Relaxed structures: Pbcn W2C(010) on P63/mmc Ti(0001)

3 cells of W2C(010) on 10 of Ti(0001), with [001] along [1-100]; the film is strained by +3.8% and −2.3% in the plane and −1.1% along its normal. The learned potential PET-MAD placed the film on the substrate, for up to three pairs of terminations. DFT then relaxed up to 6 Å on each side of the interface, with the rest of the substrate held and the rest of the film rigid, and the same atoms of each slab alone.

The interface (24 C, 50 Ti and 48 W atoms), relaxed in r2SCAN+rVV10:
122
Lattice="0 5.0749 0 -14.65 0 0 0 0 35.84" pbc="T T F"
Ti -13.194 0.847 7.078
Ti -10.264 0.847 7.078
Ti -7.334 0.847 7.078
Ti -4.404 0.847 7.078
Ti -1.474 0.847 7.078
Ti -11.729 3.385 7.078
Ti -8.799 3.385 7.078
Ti -5.869 3.385 7.078
Ti -2.939 3.385 7.078
Ti -0.009 3.385 7.078
Ti -11.72 1.69 9.249
Ti -8.79 1.69 9.249
Ti -5.86 1.69 9.249
Ti -2.93 1.69 9.249
Ti 0 1.69 9.249
Ti -13.185 4.228 9.249
Ti -10.255 4.228 9.249
Ti -7.325 4.228 9.249
Ti -4.395 4.228 9.249
Ti -1.465 4.228 9.249
Ti -13.185 0.846 11.608
Ti -10.255 0.846 11.608
Ti -7.325 0.846 11.608
Ti -4.395 0.846 11.608
Ti -1.465 0.846 11.608
Ti -11.72 3.383 11.608
Ti -8.79 3.383 11.608
Ti -5.86 3.383 11.608
Ti -2.93 3.383 11.608
Ti 0 3.383 11.608
Ti -0.07 1.504 13.844
Ti -5.751 1.6 13.801
Ti -13.11 4.187 13.773
Ti -7.407 4.16 13.781
Ti -11.771 1.632 13.889
Ti -9.027 1.86 13.856
Ti -1.569 4.208 13.914
Ti -4.238 4.293 13.879
Ti -10.153 4.403 14.032
Ti -2.996 1.809 14.366
Ti -7.49 1.076 15.722
Ti -14.48 3.19 15.801
Ti -5.883 3.489 15.793
Ti -13.194 0.558 16.125
Ti -11.75 3.382 16.14
Ti -1.198 1.015 16.509
Ti -10.314 1.05 16.624
Ti -3.068 3.833 16.611
Ti -5.085 0.9 16.686
Ti -8.443 3.803 16.667
C -6.777 4.978 17.792
C -11.684 5.057 17.892
C -1.97 4.977 18.109
W -7.986 1.558 18.248
W -0.735 3.36 18.211
W -3.139 1.587 18.276
W -12.739 1.764 18.291
W -5.591 3.32 18.301
W -10.433 3.39 18.345
W -5.595 0.737 19.618
W -10.456 0.794 19.643
W -0.718 0.816 19.643
W -7.947 4.198 19.621
W -12.881 4.274 19.567
C -4.343 2.445 19.744
C -14.132 2.534 19.662
C -9.184 2.476 19.732
W -3.116 4.152 19.682
W -12.869 1.669 21.137
C -14.105 5.045 21.127
W -7.98 1.621 21.189
W -3.091 1.609 21.204
W -10.457 3.334 21.202
W -5.611 3.326 21.171
W -0.708 3.356 21.167
C -9.215 5.017 21.152
C -4.358 5.007 21.168
W -12.905 4.194 22.646
W -10.431 0.803 22.667
W -5.543 0.792 22.684
W -0.652 0.789 22.666
C -11.686 2.488 22.703
C -6.785 2.48 22.717
C -1.885 2.482 22.704
W -8.034 4.166 22.679
W -3.148 4.157 22.682
C -11.67 5.023 24.148
C -6.786 5.023 24.148
C -1.903 5.023 24.148
W -12.93 1.64 24.186
W -8.046 1.64 24.186
W -3.163 1.64 24.186
W -10.41 3.329 24.186
W -5.527 3.329 24.186
W -0.643 3.329 24.186
W -10.479 0.788 25.675
W -5.595 0.788 25.675
W -0.712 0.788 25.675
C -14.112 2.487 25.694
C -9.229 2.487 25.694
C -4.345 2.487 25.694
W -12.859 4.183 25.675
W -7.976 4.183 25.675
W -3.093 4.183 25.675
W -12.867 1.628 27.178
W -7.984 1.628 27.178
W -3.101 1.628 27.178
W -10.468 3.337 27.183
W -5.585 3.337 27.183
W -0.701 3.337 27.183
C -14.112 5.023 27.197
C -9.229 5.023 27.197
C -4.346 5.023 27.197
W -10.653 0.816 28.502
W -5.77 0.816 28.502
W -0.887 0.816 28.502
W -12.69 4.147 28.501
W -7.807 4.147 28.501
W -2.924 4.147 28.501
C -11.671 2.485 28.794
C -6.788 2.485 28.794
C -1.904 2.485 28.794

The strained slab of Pbcn W2C(010) alone (24 C and 48 W atoms), relaxed in r2SCAN+rVV10:
72
Lattice="0 5.0749 0 -14.65 0 0 0 0 24" pbc="T T F"
C -11.704 4.956 6.584
C -6.821 4.956 6.584
C -1.938 4.955 6.584
W -12.673 1.57 6.885
W -7.79 1.57 6.885
W -2.905 1.569 6.886
W -10.734 3.268 6.885
W -5.851 3.268 6.885
W -0.966 3.268 6.885
C -14.145 2.42 8.157
C -9.262 2.42 8.157
C -4.378 2.42 8.156
W -10.52 0.745 8.268
W -5.637 0.745 8.268
W -0.753 0.745 8.268
W -12.886 4.093 8.27
W -8.003 4.093 8.27
W -3.119 4.093 8.27
W -12.91 1.567 9.725
W -8.027 1.567 9.725
W -3.144 1.567 9.725
W -10.497 3.272 9.725
W -5.614 3.271 9.725
W -0.731 3.272 9.725
C -14.145 4.957 9.736
C -9.262 4.957 9.736
C -4.378 4.957 9.736
W -10.466 0.736 11.235
W -5.583 0.736 11.234
W -0.7 0.736 11.234
W -12.94 4.103 11.235
W -8.056 4.103 11.235
W -3.173 4.103 11.235
C -11.703 2.419 11.266
C -6.82 2.419 11.266
C -1.937 2.419 11.266
C -11.704 4.957 12.718
C -6.82 4.957 12.718
C -1.937 4.957 12.718
W -12.964 1.575 12.756
W -8.08 1.575 12.756
W -3.197 1.575 12.756
W -10.444 3.264 12.756
W -5.561 3.264 12.756
W -0.677 3.264 12.756
W -10.512 0.723 14.245
W -5.629 0.723 14.245
W -0.746 0.723 14.245
W -12.893 4.117 14.245
W -8.01 4.117 14.245
W -3.127 4.117 14.245
C -14.146 2.421 14.264
C -9.263 2.421 14.264
C -4.379 2.421 14.264
W -12.901 1.562 15.748
W -8.018 1.562 15.748
W -3.135 1.562 15.748
W -10.502 3.271 15.753
W -5.619 3.271 15.753
W -0.735 3.271 15.753
C -14.146 4.957 15.767
C -9.263 4.957 15.767
C -4.38 4.957 15.767
W -10.687 0.751 17.072
W -5.804 0.751 17.072
W -0.921 0.751 17.072
W -12.724 4.082 17.071
W -7.841 4.082 17.071
W -2.958 4.082 17.071
C -11.705 2.419 17.364
C -6.821 2.419 17.364
C -1.938 2.419 17.364

The interface (24 C, 50 Ti and 48 W atoms), relaxed in r2SCAN+rVV10:
122
Lattice="0 5.0749 0 -14.65 0 0 0 0 35.84" pbc="T T F"
Ti -13.194 0.847 7.09
Ti -10.264 0.847 7.09
Ti -7.334 0.847 7.09
Ti -4.404 0.847 7.09
Ti -1.474 0.847 7.09
Ti -11.729 3.385 7.09
Ti -8.799 3.385 7.09
Ti -5.869 3.385 7.09
Ti -2.939 3.385 7.09
Ti -0.009 3.385 7.09
Ti -11.72 1.69 9.261
Ti -8.79 1.69 9.261
Ti -5.86 1.69 9.261
Ti -2.93 1.69 9.261
Ti 0 1.69 9.261
Ti -13.185 4.228 9.261
Ti -10.255 4.228 9.261
Ti -7.325 4.228 9.261
Ti -4.395 4.228 9.261
Ti -1.465 4.228 9.261
Ti -13.185 0.846 11.621
Ti -10.255 0.846 11.621
Ti -7.325 0.846 11.621
Ti -4.395 0.846 11.621
Ti -1.465 0.846 11.621
Ti -11.72 3.383 11.621
Ti -8.79 3.383 11.621
Ti -5.86 3.383 11.621
Ti -2.93 3.383 11.621
Ti 0 3.383 11.621
Ti -8.719 1.636 13.787
Ti -3.014 1.617 13.764
Ti -1.386 4.08 13.845
Ti -10.363 4.161 13.839
Ti -14.559 1.689 13.928
Ti -11.868 1.748 13.909
Ti -4.411 4.215 13.87
Ti -7.134 4.379 13.887
Ti -5.951 1.861 14.083
Ti -13.159 4.339 14.358
Ti -1.627 0.71 15.839
Ti -8.664 3.589 15.806
Ti -10.192 1.041 15.861
Ti -3.032 3.191 15.961
Ti -4.384 0.877 16.202
Ti -13.121 1.27 16.604
Ti -0.382 3.526 16.552
Ti -5.779 3.615 16.616
Ti -7.626 1.227 16.654
Ti -11.1 3.526 16.669
C -9.368 2.423 17.713
C -4.377 2.522 17.889
C -14.201 2.438 18.13
W -10.707 0.84 18.339
W -0.859 0.84 18.34
W -8.017 4.037 18.29
W -12.973 4.107 18.335
W -3.108 4.197 18.31
W -5.7 0.872 18.396
W -8.132 1.649 19.611
W -3.192 1.716 19.595
W -10.539 3.27 19.618
W -5.653 3.32 19.617
C -9.331 4.993 19.6
W -12.978 1.655 19.688
W -0.79 3.315 19.682
C -14.204 5.02 19.701
C -4.412 5.048 19.694
C -6.888 2.483 21.145
W -10.495 0.776 21.186
W -5.62 0.818 21.224
W -0.726 0.811 21.249
C -11.735 2.479 21.183
C -2.013 2.477 21.182
W -13.008 4.154 21.232
W -8.127 4.17 21.163
W -3.276 4.165 21.226
W -8.15 1.633 22.646
C -6.887 5.021 22.649
W -13.017 1.637 22.682
W -3.268 1.641 22.662
W -10.479 3.329 22.657
W -5.616 3.327 22.667
W -0.733 3.326 22.674
C -11.748 5.016 22.659
C -2.005 5.018 22.663
W -10.586 0.776 24.193
W -5.703 0.776 24.193
W -0.819 0.776 24.193
C -14.203 2.48 24.211
C -9.32 2.48 24.211
C -4.436 2.48 24.211
W -12.934 4.182 24.195
W -8.051 4.182 24.195
W -3.167 4.182 24.195
W -12.934 1.647 25.66
W -8.05 1.647 25.66
W -3.167 1.647 25.66
W -10.59 3.311 25.659
W -5.707 3.311 25.659
W -0.824 3.311 25.659
C -14.203 5.017 25.66
C -9.32 5.017 25.66
C -4.436 5.017 25.66
W -10.443 0.814 27.237
W -5.56 0.814 27.237
W -0.676 0.814 27.237
C -11.763 2.478 27.236
C -6.88 2.478 27.236
C -1.996 2.478 27.236
W -13.082 4.143 27.238
W -8.198 4.143 27.238
W -3.315 4.143 27.238
W -13.074 1.469 28.439
W -8.191 1.469 28.439
W -3.307 1.469 28.439
W -10.46 3.492 28.44
W -5.577 3.492 28.44
W -0.693 3.492 28.44
C -11.763 5.02 28.779
C -6.879 5.02 28.779
C -1.996 5.02 28.779

The strained slab of Pbcn W2C(010) alone (24 C and 48 W atoms), relaxed in r2SCAN+rVV10:
72
Lattice="0 5.0749 0 -14.65 0 0 0 0 24" pbc="T T F"
C -14.187 2.476 6.654
C -9.303 2.476 6.654
C -4.42 2.476 6.654
W -10.607 0.948 6.996
W -5.724 0.948 6.996
W -0.841 0.948 6.996
W -12.883 4.004 6.996
W -7.999 4.004 6.996
W -3.116 4.004 6.996
W -12.871 1.604 8.171
W -7.988 1.604 8.171
W -3.104 1.604 8.171
W -10.619 3.348 8.171
W -5.735 3.348 8.171
W -0.852 3.348 8.171
C -14.187 5.013 8.183
C -9.303 5.013 8.183
C -4.42 5.013 8.183
C -11.745 2.476 9.738
C -6.862 2.476 9.738
C -1.978 2.476 9.738
W -10.453 0.772 9.78
W -5.57 0.772 9.78
W -0.687 0.772 9.78
W -13.036 4.179 9.78
W -8.153 4.179 9.78
W -3.27 4.179 9.78
C -11.745 5.013 11.212
C -6.862 5.013 11.212
C -1.978 5.013 11.212
W -12.992 1.651 11.252
W -8.109 1.651 11.252
W -3.225 1.651 11.252
W -10.497 3.301 11.252
W -5.614 3.301 11.252
W -0.731 3.301 11.252
W -10.57 0.773 12.761
W -5.687 0.773 12.761
W -0.803 0.773 12.761
C -14.187 2.476 12.779
C -9.304 2.476 12.779
C -4.42 2.476 12.779
W -12.918 4.178 12.763
W -8.035 4.178 12.763
W -3.151 4.178 12.763
W -12.917 1.643 14.227
W -8.034 1.643 14.227
W -3.151 1.643 14.227
W -10.574 3.307 14.227
W -5.691 3.307 14.227
W -0.808 3.307 14.227
C -14.187 5.013 14.227
C -9.304 5.013 14.227
C -4.42 5.013 14.227
W -10.427 0.81 15.805
W -5.544 0.81 15.805
W -0.66 0.81 15.805
C -11.747 2.474 15.804
C -6.864 2.474 15.804
C -1.98 2.474 15.804
W -13.066 4.139 15.806
W -8.182 4.139 15.806
W -3.299 4.139 15.806
W -13.058 1.465 17.007
W -8.175 1.465 17.007
W -3.291 1.465 17.007
W -10.444 3.488 17.008
W -5.561 3.488 17.008
W -0.677 3.488 17.008
C -11.747 5.016 17.347
C -6.863 5.016 17.347
C -1.98 5.016 17.347
